Relaxed structures: P4/nmm TaMoN(001) on Fm-3m TiN(100)

1 cell of TaMoN(001) on 1 of TiN(100), with [010] along [011]; the film is strained by −2.6% and −2.6% in the plane and +1.9% along its normal. The learned potential PET-MAD placed the film on the substrate, for up to three pairs of terminations. DFT then relaxed up to 6 Å on each side of the interface, with the rest of the substrate held and the rest of the film rigid, and the same atoms of each slab alone.

The strained slab of P4/nmm TaMoN(001) alone (4 Mo, 4 N and 4 Ta atoms), relaxed in r2SCAN+rVV10:
12
Lattice="2.9929 0 0 0 2.9929 0 0 0 28" pbc="T T F"
N 0.003 0.008 7.01
Ta 1.499 1.504 7.415
Mo 0.002 0.008 9.248
Mo 1.499 1.504 10.829
Ta 0.002 0.008 12.677
N 1.499 1.504 13.031
N 0.003 0.008 14.969
Ta 1.498 1.504 15.32
Mo 2.991 0.006 17.166
Mo 1.495 1.503 18.699
Ta 0.001 0.004 20.572
N 1.497 1.5 20.942
